Relaxed surfaces of RaZnAlSbTe2 (P2221)

Miller indices refer to the conventional cell with roughly a = 6.2 Å, b = 10.3 Å, c = 6.2 Å. A slab's termination, or an adsorbate's site, needn't be the most stable one. Unless it was free, the lattice is the bulk crystal's, which may come from another functional.

A (120) slab (6 Al, 6 Ra, 6 Sb, 12 Te and 6 Zn atoms), relaxed in r2SCAN+rVV10 with the first 12 atoms held:
36
Lattice="6.2088 0 0 0 16.0165 0 0 0 26.5814" pbc="T T F"
Te 6.167 12.912 11.882
Al 4.657 15.127 12.2
Sb 0 1.225 12.292
Ra 0 9.213 12.309
Zn 4.657 3.292 12.417
Te 0.042 5.565 12.693
Te 3.147 10.452 13.888
Zn 1.552 12.725 14.165
Ra 3.104 6.804 14.273
Sb 3.104 14.791 14.29
Al 1.552 0.889 14.381
Te 3.062 3.105 14.699
Te 0.231 1.748 7.842
Sb 0.204 6.001 8.063
Al 5.15 3.809 8.726
Ra 0.055 14.406 8.654
Te 5.921 10.467 8.816
Zn 5.06 7.994 8.934
Te 3.194 15.194 9.923
Zn 1.548 1.513 10.167
Al 1.518 5.689 10.345
Sb 3.118 3.573 10.364
Ra 3.017 11.55 10.482
Te 3.018 7.89 10.727
Te 6.122 8.127 15.854
Ra 6.121 4.467 16.099
Al 4.622 10.328 16.236
Sb 0.014 12.443 16.217
Zn 4.653 14.504 16.415
Te 0.09 0.823 16.659
Zn 1.956 8.023 17.647
Te 2.817 5.55 17.765
Ra 3.16 1.61 17.928
Al 2.046 12.208 17.856
Sb 3.309 10.015 18.519
Te 3.335 14.269 18.739

A (110) slab (4 Al, 4 Ra, 4 Sb, 8 Te and 4 Zn atoms), relaxed in r2SCAN+rVV10 with the first 10 atoms held:
24
Lattice="6.2088 0 0 0 11.8732 0 0 0 26.0158" pbc="T T F"
Al 1.552 4.443 11.098
Sb 3.104 2.418 11.71
Ra 0 8.371 11.683
Zn 1.552 0.426 12.275
Te 3.147 10.062 12.765
Te 0.042 5.055 13.251
Zn 4.657 2.818 13.741
Sb 0 0.826 14.306
Ra 3.104 6.746 14.333
Al 4.657 10.674 14.918
Te 5.977 8.303 8.094
Sb 0.313 3.923 8.787
Zn 5.13 6.053 8.988
Ra 3.002 9.878 8.957
Te 0.026 11.702 10.078
Al 5.19 2.207 10.17
Te 3.056 6.61 10.637
Te 6.16 8.508 15.378
Al 2.086 1.037 15.845
Te 3.13 3.416 15.937
Zn 2.026 9.065 17.028
Ra 6.107 5.24 17.059
Sb 3.417 11.194 17.229
Te 2.873 6.814 17.922

A (010) slab (4 Al, 4 Ra, 4 Sb, 8 Te and 4 Zn atoms), relaxed in r2SCAN+rVV10:
24
Lattice="6.2088 0 0 0 6.2063 0 0 0 36.164" pbc="T T F"
Ra 3.024 4.584 8.741
Te 3.135 1.489 10.002
Te 6.14 4.648 10.005
Al 4.75 0.075 11.619
Zn 1.511 3.039 11.636
Sb 3.129 4.642 12.946
Sb 0.019 1.594 13.127
Zn 4.625 3.134 14.436
Al 1.587 6.171 14.437
Te 3.077 1.51 16.085
Te 0.05 4.679 16.086
Ra 0.004 1.552 18.047
Ra 3.108 4.654 18.117
Te 3.155 1.527 20.078
Te 6.181 4.697 20.079
Al 4.691 0.035 21.727
Zn 1.52 3.073 21.728
Sb 3.124 4.612 23.037
Sb 0.025 1.564 23.218
Zn 4.616 3.167 24.527
Al 1.645 6.132 24.545
Te 3.035 1.558 26.159
Te 0.031 4.717 26.162
Ra 6.128 1.622 27.423

A (100) slab (6 Al, 6 Ra, 6 Sb, 12 Te and 6 Zn atoms), relaxed in r2SCAN+rVV10 with the first 14 atoms held:
36
Lattice="6.2088 0 0 0 10.122 0 0 0 34.539" pbc="T T F"
Zn 4.657 1.403 14.166
Zn 1.552 8.719 14.166
Sb 0 0 15.689
Ra 0 5.061 15.716
Te 3.062 3.054 15.754
Te 3.147 7.068 15.754
Al 1.552 1.407 17.269
Al 4.657 8.715 17.269
Te 0.042 3.054 18.785
Ra 3.104 5.061 18.823
Te 6.167 7.068 18.785
Sb 3.104 0 18.85
Zn 4.657 1.403 20.373
Zn 1.552 8.719 20.373
Sb 6.143 0.204 9.289
Ra 6.002 4.56 9.393
Te 3.417 7.081 9.483
Te 2.881 3.05 9.596
Zn 1.466 8.549 10.33
Al 4.683 8.92 10.953
Al 1.446 1.437 11.082
Te 0.04 7.168 12.422
Ra 3.074 5.092 12.531
Sb 3.061 0.028 12.643
Te 6.17 3.111 12.666
Te 3.066 7.011 21.873
Sb 6.165 10.094 21.896
Ra 6.179 5.03 22.008
Te 3.144 2.954 22.117
Al 4.55 8.685 23.457
Al 1.579 1.202 23.586
Zn 4.57 1.573 24.209
Te 5.985 7.071 24.942
Te 0.313 3.041 25.056
Ra 2.898 5.562 25.146
Sb 3.039 9.918 25.25
